Relaxed structures from a DFT study of Bi on As's site at the Ga core of the 90° Shockley partial in GaAs (F-43m)

They can include metastable forms and reference structures, such as a clean host or a free molecule. Learned potentials proposed many of the starting structures, and made any amorphous part.

The defect in the dipole's cell (As287BiGa288), relaxed in r2SCAN:
576
Lattice="19.6274 -19.6999 0.0151 21.968 19.6999 -0.0305 0 0 16.0337" pbc="T T T"
As 20.424 -16.822 0.012
Ga 22.714 -15.988 0.014
As 15.679 -13.53 0.011
As 22.619 -13.533 0.009
Ga 18.001 -12.707 0.012
As 10.99 -10.269 0.035
As 17.97 -10.247 0.008
Ga 20.29 -9.431 0.006
As 20.328 -6.973 0.006
As 27.201 -6.993 -0.002
Ga 22.645 -6.151 0.002
Ga 29.504 -6.204 0.018
Ga 8.592 -6.119 0.021
Ga 15.712 -6.139 0.003
As 15.862 -3.684 0.01
As 22.77 -3.691 0.001
As 29.56 -3.746 0.011
Ga 3.767 -2.866 0.031
Ga 18.213 -2.866 0.007
Ga 25.088 -2.863 -0.007
As 18.547 -0.421 0.003
Ga 1.089 0.418 0.027
As 35.443 2.825 0.005
As 21.147 2.873 -0.003
Ga 16.643 3.749 -0.002
Ga 23.476 3.709 -0.006
Ga 37.754 3.713 -0.011
As 30.603 6.103 0.033
As 16.71 6.184 0.005
As 23.583 6.164 -0.002
Ga 32.943 6.948 0.006
Ga 19.003 6.989 -0.002
Ga 25.912 6.977 0.002
As 12.132 9.409 -0.014
As 19.02 9.435 0.003
As 25.946 9.438 -0.001
Ga 14.428 10.202 0.025
Ga 21.316 10.263 -0.005
Ga 28.273 10.259 0.01
As 21.273 12.717 -0.009
As 28.243 12.724 -0.002
Ga 16.683 13.461 -0.009
Ga 23.575 13.542 -0.01
As 23.44 15.996 -0.012
Ga 18.839 16.798 -0.02
As 8.494 -3.66 0.059
As 3.426 -0.412 0.084
Ga 7.903 0.422 0.072
Ga 30.587 3.619 0.087
As 14.4 12.641 0.068
Ga 31.868 -3.018 0.215
Ga 13.895 0.616 0.264
As 32.425 -0.629 0.724
Ga 11.647 0.605 1.295
As 34.717 -0.619 1.742
As 12.245 -3.566 1.849
Ga 12.181 -6.048 1.944
As 28.792 -0.475 1.949
Ga 24.334 0.428 1.932
As 10.971 2.927 1.891
Ga 8.703 7.008 1.943
As 16.977 -16.815 2.012
Ga 19.282 -15.982 2.017
As 19.169 -13.531 2.012
As 26.043 -13.501 1.989
Ga 14.473 -12.743 2.018
Ga 21.474 -12.711 2.011
As 14.47 -10.261 2.012
As 21.44 -10.257 2.007
As 28.305 -10.26 1.987
Ga 30.614 -9.512 2
Ga 9.82 -9.39 2.032
Ga 16.805 -9.432 2.016
Ga 23.742 -9.433 2.005
As 30.603 -7.085 2.007
As 16.847 -6.964 2.021
As 23.772 -6.981 2.004
As 9.831 -6.898 2.018
Ga 19.184 -6.151 2.013
Ga 26.076 -6.176 2
As 5.014 -3.664 2.029
As 19.322 -3.691 2.021
As 26.17 -3.718 1.997
Ga 35.098 -3.038 2.007
Ga 21.655 -2.856 2.004
Ga 28.472 -2.933 2.012
Ga 14.692 -2.807 1.979
As 21.982 -0.408 1.985
Ga 17.506 0.412 2.03
Ga 39.26 0.432 1.974
As 4.234 2.875 1.999
As 17.719 2.869 2.002
As 24.641 2.875 1.987
Ga 34.155 3.57 2.011
Ga 20.022 3.699 2.003
Ga 27.011 3.673 1.998
Ga 6.488 3.76 1.964
Ga 13.213 3.817 1.967
As 27.09 6.142 2.001
As 34.104 6.068 1.999
As 13.27 6.235 2
As 20.129 6.154 2.002
Ga 29.438 6.946 2.042
Ga 15.574 6.981 2.009
Ga 22.436 6.988 2.002
As 15.579 9.417 2.025
As 22.471 9.446 2.001
As 29.464 9.434 2.016
Ga 17.867 10.237 2.008
Ga 24.785 10.274 2.002
As 17.826 12.685 2.007
As 24.756 12.734 1.997
Ga 20.109 13.522 1.997
Ga 27.074 13.575 2.004
As 19.986 15.975 1.987
Ga 22.261 16.817 1.988
As 21.943 19.274 1.989
Ga 32.887 -6.306 2.115
Ga 7.343 -2.792 2.087
As 15.216 -0.398 2.058
Ga 4.638 0.426 2.067
As 31.708 2.771 2.139
As 32.848 -3.875 2.239
As 7.022 -0.336 2.207
Ga 31.034 0.397 2.455
As 11.756 -0.358 3.631
Ga 11.198 -2.748 3.912
As 38.063 -0.431 3.915
Ga 27.65 0.407 3.903
Ga 35.685 0.412 3.88
Ga 9.859 3.799 3.92
As 9.845 6.231 3.939
As 20.435 -16.822 4.018
Ga 22.728 -15.993 4.021
As 15.677 -13.543 4.016
As 22.616 -13.542 4.014
Ga 18 -12.717 4.015
Ga 24.907 -12.718 4.006
As 10.984 -10.263 4.028
As 17.975 -10.259 4.013
As 24.864 -10.273 4.007
Ga 27.16 -9.48 3.996
Ga 13.307 -9.385 4.006
Ga 20.293 -9.439 4.011
As 20.333 -6.983 4.01
As 27.158 -7.046 4.004
As 13.327 -6.895 3.984
Ga 29.466 -6.337 4.011
Ga 22.646 -6.154 4.007
Ga 15.685 -6.107 4.021
Ga 8.675 -5.999 4.028
As 29.459 -3.921 4.001
As 36.223 -3.772 4.032
As 22.772 -3.699 4.002
As 15.786 -3.641 4.029
As 8.704 -3.492 4.033
Ga 3.772 -2.877 4.019
Ga 25.083 -2.875 3.998
Ga 18.17 -2.847 4.017
As 3.433 -0.421 4.019
As 25.353 -0.421 3.973
Ga 1.117 0.423 3.995
Ga 14.056 0.396 4.044
Ga 20.88 0.422 4.021
As 28.151 2.83 4.025
As 14.288 2.869 3.954
As 21.159 2.873 4.002
As 35.414 2.853 3.997
As 7.573 3 3.989
Ga 16.582 3.682 4
Ga 23.489 3.705 3.995
Ga 37.751 3.7 3.979
As 16.682 6.137 4.011
As 23.598 6.167 4
Ga 32.942 6.944 4.009
Ga 12.136 7.014 4.001
Ga 18.98 6.96 4.005
Ga 25.927 6.991 4.002
As 12.127 9.441 4.008
As 19.009 9.412 4.007
As 25.97 9.461 4.001
Ga 14.436 10.19 4.037
Ga 21.306 10.25 4.005
Ga 28.301 10.306 4.011
As 21.266 12.705 4.001
As 28.305 12.79 4
Ga 16.682 13.478 4.019
Ga 23.566 13.534 3.997
As 23.442 15.988 3.988
Ga 18.833 16.817 3.981
As 18.532 -0.404 4.073
Ga 30.571 3.613 4.133
As 30.598 6.099 4.074
As 14.417 12.619 4.078
Ga 31.667 -3.046 4.243
Ga 8.063 0.61 4.289
As 31.155 -0.641 4.771
Ga 10.304 0.598 5.326
As 28.853 -0.623 5.762
As 34.772 -0.482 5.929
Ga 39.239 0.421 5.927
As 10.941 2.922 5.902
As 16.955 -16.824 6.016
Ga 19.267 -15.994 6.019
As 19.159 -13.539 6.022
As 26.041 -13.499 6.023
Ga 14.51 -12.701 6.019
Ga 21.467 -12.72 6.018
As 21.431 -10.265 6.018
As 28.307 -10.261 6
As 14.488 -10.234 6.005
Ga 30.608 -9.487 6.029
Ga 9.82 -9.393 6.03
Ga 16.82 -9.423 6.014
Ga 23.733 -9.444 6.011
As 30.601 -7.057 6.038
As 16.861 -6.964 6.008
As 23.757 -6.994 6.013
As 9.83 -6.902 6.029
Ga 19.194 -6.15 6.012
Ga 26.061 -6.205 6.011
Ga 12.177 -6.049 6.009
As 26.131 -3.758 6.011
As 4.989 -3.694 6.014
As 19.333 -3.696 6.003
As 12.232 -3.56 6.008
Ga 28.427 -3.028 5.986
Ga 21.665 -2.862 6.006
Ga 35.071 -2.946 6.02
Ga 7.302 -2.81 5.992
As 21.997 -0.416 6.015
Ga 24.312 0.44 5.997
As 4.231 2.881 6.013
As 17.7 2.866 6.01
As 24.624 2.885 6.008
Ga 13.233 3.711 5.968
Ga 20.017 3.688 6.003
Ga 26.979 3.701 6.001
Ga 34.235 3.686 6.037
Ga 6.495 3.763 6.014
As 20.124 6.147 6.008
As 34.158 6.146 6.008
As 13.257 6.16 5.989
As 27.079 6.162 6.014
Ga 8.708 7 5.96
Ga 15.554 6.956 6.016
Ga 22.435 6.977 6.004
Ga 29.422 6.975 6.049
As 15.572 9.398 6.038
As 22.468 9.435 6.007
As 29.458 9.452 6.023
Ga 17.865 10.218 6.011
Ga 24.783 10.259 6.005
As 17.833 12.664 6.01
As 24.747 12.718 5.999
Ga 20.109 13.527 6.002
Ga 27.062 13.552 5.996
As 19.988 15.985 5.987
Ga 22.266 16.826 5.984
As 21.961 19.287 5.963
Ga 32.895 -6.294 6.093
Ga 14.649 -2.78 6.056
As 6.742 -0.399 6.092
Ga 4.462 0.417 6.054
Ga 17.334 0.42 6.069
As 32.861 -3.861 6.174
As 14.941 -0.33 6.192
As 31.908 2.823 6.152
Ga 32.547 0.441 6.462
As 10.192 -0.379 7.644
Ga 10.811 -2.764 7.912
As 25.511 -0.421 7.938
Ga 27.902 0.418 7.897
Ga 35.925 0.39 7.884
Ga 9.876 3.776 7.921
As 20.424 -16.822 8.026
Ga 22.714 -15.988 8.022
As 15.679 -13.53 8.027
As 22.619 -13.533 8.022
Ga 18.001 -12.707 8.028
Ga 24.904 -12.68 8.017
As 10.99 -10.268 8.028
As 17.97 -10.248 8.025
As 24.878 -10.236 8.017
Ga 13.318 -9.415 8.013
Ga 20.29 -9.431 8.022
Ga 27.182 -9.44 8.005
As 20.328 -6.973 8.022
As 27.201 -6.992 8.016
As 13.361 -6.942 7.989
Ga 22.645 -6.151 8.019
Ga 29.504 -6.204 8.036
Ga 8.592 -6.118 8.033
Ga 15.712 -6.139 8.015
As 36.22 -3.797 8.005
As 8.494 -3.659 7.994
As 15.863 -3.684 7.997
As 22.77 -3.691 8.017
As 29.561 -3.746 8.029
Ga 3.77 -2.865 8.018
Ga 18.214 -2.866 8.009
Ga 25.088 -2.863 8.009
As 18.547 -0.421 8.013
As 38.219 -0.437 7.966
Ga 1.09 0.419 8.034
Ga 20.865 0.424 7.998
As 35.443 2.825 8.021
As 7.629 2.895 7.993
As 21.147 2.873 8.011
As 28.187 2.857 7.982
As 14.366 3.003 8.004
Ga 23.476 3.709 8.01
Ga 37.754 3.712 8.005
Ga 16.647 3.752 8.015
As 30.603 6.104 8.047
As 9.841 6.208 7.959
As 16.712 6.187 8.021
As 23.584 6.164 8.014
Ga 32.943 6.949 8.011
Ga 12.139 6.979 7.99
Ga 19.005 6.991 8.014
Ga 25.912 6.978 8.019
As 12.132 9.409 8.002
As 19.021 9.437 8.019
As 25.946 9.438 8.016
Ga 14.428 10.202 8.042
Ga 21.317 10.264 8.01
Ga 28.273 10.26 8.029
As 21.274 12.718 8.007
As 28.243 12.725 8.009
Ga 16.683 13.462 8.008
Ga 23.576 13.543 8.004
As 23.442 15.997 7.987
Ga 18.84 16.798 7.997
As 3.427 -0.412 8.088
Ga 7.899 0.421 8.064
Ga 30.586 3.62 8.102
As 14.401 12.641 8.085
Ga 31.869 -3.018 8.233
Ga 13.905 0.62 8.279
As 32.426 -0.629 8.742
Ga 11.661 0.619 9.306
As 12.3 -3.565 9.837
As 34.718 -0.618 9.76
Ga 24.332 0.427 9.948
As 10.975 2.934 9.906
As 16.977 -16.815 10.029
Ga 19.282 -15.982 10.032
As 19.168 -13.53 10.029
As 26.044 -13.508 10.005
Ga 14.472 -12.743 10.033
Ga 21.473 -12.71 10.025
As 14.468 -10.261 10.026
As 21.439 -10.256 10.023
As 28.305 -10.261 10.005
Ga 30.614 -9.513 10.017
Ga 9.828 -9.413 10.031
Ga 16.803 -9.43 10.031
Ga 23.742 -9.433 10.023
As 30.604 -7.085 10.024
As 16.846 -6.962 10.035
As 23.771 -6.981 10.022
As 9.844 -6.934 10.013
Ga 26.075 -6.176 10.017
Ga 12.189 -6.051 9.963
Ga 19.183 -6.149 10.028
As 4.971 -3.672 10.023
As 19.317 -3.69 10.032
As 26.168 -3.718 10.015
Ga 35.1 -3.037 10.025
Ga 21.651 -2.856 10.017
Ga 28.47 -2.933 10.03
Ga 14.728 -2.807 9.975
Ga 7.247 -2.743 9.95
As 28.791 -0.475 9.965
As 21.98 -0.408 10
Ga 17.517 0.415 10.044
Ga 39.265 0.432 9.989
As 4.224 2.89 10.014
As 17.725 2.873 10.019
As 24.639 2.873 10.003
Ga 34.154 3.573 10.026
Ga 20.026 3.7 10.019
Ga 27.01 3.67 10.014
Ga 6.489 3.75 9.978
Ga 13.218 3.822 9.982
As 27.088 6.138 10.017
As 34.102 6.072 10.011
As 13.272 6.24 10.016
As 20.13 6.155 10.019
Ga 8.702 7.007 9.96
Ga 15.576 6.985 10.025
Ga 22.436 6.987 10.019
As 15.58 9.42 10.041
As 22.469 9.445 10.017
As 29.464 9.427 10.031
Ga 17.869 10.24 10.024
Ga 24.783 10.27 10.018
As 17.828 12.687 10.024
As 24.756 12.732 10.013
Ga 20.112 13.524 10.013
Ga 27.076 13.566 10.016
As 19.994 15.977 10.001
Ga 22.272 16.819 9.998
As 21.949 19.276 10.002
Ga 32.887 -6.306 10.132
As 15.23 -0.392 10.071
Ga 4.616 0.448 10.071
Ga 29.436 6.942 10.057
As 6.985 -0.305 10.19
As 31.708 2.772 10.155
As 32.85 -3.875 10.257
Ga 31.034 0.397 10.472
As 11.814 -0.302 11.651
Ga 11.417 -2.686 11.928
As 38.068 -0.43 11.931
Ga 27.648 0.406 11.92
Ga 35.687 0.414 11.897
Ga 9.855 3.793 11.937
As 20.431 -16.821 12.035
Ga 22.72 -15.983 12.037
As 15.675 -13.541 12.032
As 22.614 -13.536 12.031
Ga 17.998 -12.716 12.031
Ga 24.909 -12.722 12.023
As 10.983 -10.268 12.044
As 17.972 -10.257 12.03
As 24.865 -10.276 12.024
Ga 27.16 -9.481 12.014
Ga 13.306 -9.39 12.023
Ga 20.291 -9.438 12.028
As 20.33 -6.981 12.027
As 27.158 -7.047 12.021
As 13.333 -6.9 12.001
Ga 29.466 -6.337 12.028
Ga 22.643 -6.153 12.023
Ga 8.681 -6.145 12.047
Ga 15.69 -6.104 12.037
As 29.459 -3.921 12.017
As 36.229 -3.77 12.049
As 22.766 -3.698 12.019
As 15.793 -3.638 12.046
Ga 3.77 -2.862 12.037
Ga 25.078 -2.875 12.015
Ga 18.174 -2.847 12.033
As 3.436 -0.407 12.037
As 25.35 -0.422 11.99
Ga 1.117 0.424 12.013
Ga 20.88 0.421 12.038
As 28.15 2.829 12.042
As 14.304 2.892 11.972
As 21.158 2.872 12.02
As 35.413 2.857 12.013
As 7.571 2.982 12.004
Ga 16.597 3.696 12.018
Ga 23.487 3.701 12.012
Ga 37.751 3.701 11.995
As 16.688 6.147 12.028
As 9.844 6.226 11.956
As 23.593 6.16 12.017
Ga 32.943 6.942 12.026
Ga 12.134 7.011 12.018
Ga 18.985 6.966 12.022
Ga 25.921 6.979 12.019
As 12.127 9.439 12.025
As 19.012 9.416 12.024
As 25.958 9.444 12.018
Ga 21.308 10.253 12.022
Ga 28.285 10.279 12.028
As 21.269 12.708 12.017
As 28.287 12.753 12.018
Ga 16.684 13.479 12.036
Ga 23.569 13.536 12.014
As 23.444 15.991 12.005
Ga 18.842 16.818 11.998
Bi 8.751 -3.436 12.062
As 18.535 -0.404 12.09
Ga 14.1 0.431 12.063
Ga 30.57 3.612 12.15
As 30.597 6.097 12.091
Ga 14.436 10.19 12.054
As 14.419 12.619 12.095
Ga 31.667 -3.046 12.26
Ga 8.055 0.581 12.299
As 31.154 -0.641 12.787
Ga 10.305 0.584 13.337
As 28.852 -0.624 13.779
As 34.772 -0.481 13.944
Ga 39.242 0.421 13.946
As 10.937 2.914 13.918
As 16.954 -16.823 14.034
Ga 19.267 -15.994 14.038
As 19.158 -13.538 14.039
As 26.043 -13.507 14.04
Ga 14.508 -12.701 14.037
Ga 21.466 -12.719 14.038
As 21.43 -10.264 14.035
As 28.307 -10.264 14.017
As 14.486 -10.234 14.024
Ga 30.608 -9.488 14.046
Ga 16.818 -9.421 14.032
Ga 23.733 -9.444 14.026
As 16.86 -6.962 14.027
As 23.756 -6.994 14.029
Ga 26.06 -6.205 14.027
Ga 12.187 -6.055 14.024
Ga 19.193 -6.149 14.03
As 26.129 -3.758 14.027
As 19.327 -3.695 14.026
Ga 28.426 -3.028 14.002
Ga 21.661 -2.863 14.026
Ga 35.072 -2.946 14.035
As 21.995 -0.416 14.035
Ga 24.311 0.439 14.015
As 4.221 2.896 14.032
As 17.704 2.868 14.028
As 24.623 2.883 14.025
Ga 13.229 3.709 13.986
Ga 20.019 3.689 14.022
Ga 26.977 3.698 14.019
Ga 6.497 3.751 14.033
As 20.125 6.148 14.026
As 34.155 6.15 14.029
As 13.255 6.159 14.007
As 27.077 6.158 14.031
Ga 8.708 6.997 13.977
Ga 15.553 6.956 14.034
Ga 22.434 6.976 14.022
As 22.466 9.434 14.024
As 29.458 9.445 14.041
Ga 17.866 10.218 14.028
Ga 24.78 10.256 14.023
As 17.835 12.664 14.027
As 24.746 12.716 14.017
Ga 20.111 13.528 14.019
Ga 27.064 13.543 14.019
As 19.994 15.986 14.006
Ga 22.274 16.828 14.008
As 21.965 19.288 13.983
Ga 9.83 -9.419 14.065
As 30.601 -7.058 14.055
As 9.845 -6.941 14.07
Ga 32.896 -6.295 14.109
As 4.943 -3.702 14.055
As 12.289 -3.562 14.052
Ga 14.685 -2.78 14.094
As 6.716 -0.354 14.141
Ga 4.44 0.44 14.084
Ga 17.342 0.423 14.09
Ga 34.234 3.689 14.056
Ga 29.421 6.97 14.068
As 15.572 9.398 14.055
As 32.862 -3.86 14.19
Ga 7.2 -2.757 14.172
As 14.954 -0.326 14.214
As 31.907 2.824 14.169
Ga 32.547 0.442 14.477
As 10.188 -0.385 15.652
Ga 10.811 -2.768 15.929
Ga 27.902 0.418 15.914
Ga 35.924 0.39 15.9
Ga 9.878 3.773 15.939
Ga 24.905 -12.68 16.031
As 24.878 -10.237 16.031
Ga 13.319 -9.416 16.035
Ga 27.182 -9.441 16.02
As 13.362 -6.943 16.011
As 36.22 -3.797 16.021
As 25.512 -0.421 15.955
As 38.219 -0.437 15.983
Ga 20.864 0.424 16.019
As 7.631 2.896 16.021
As 28.187 2.857 16
As 14.361 2.999 16.022
As 9.842 6.206 15.976
Ga 12.139 6.978 16.008
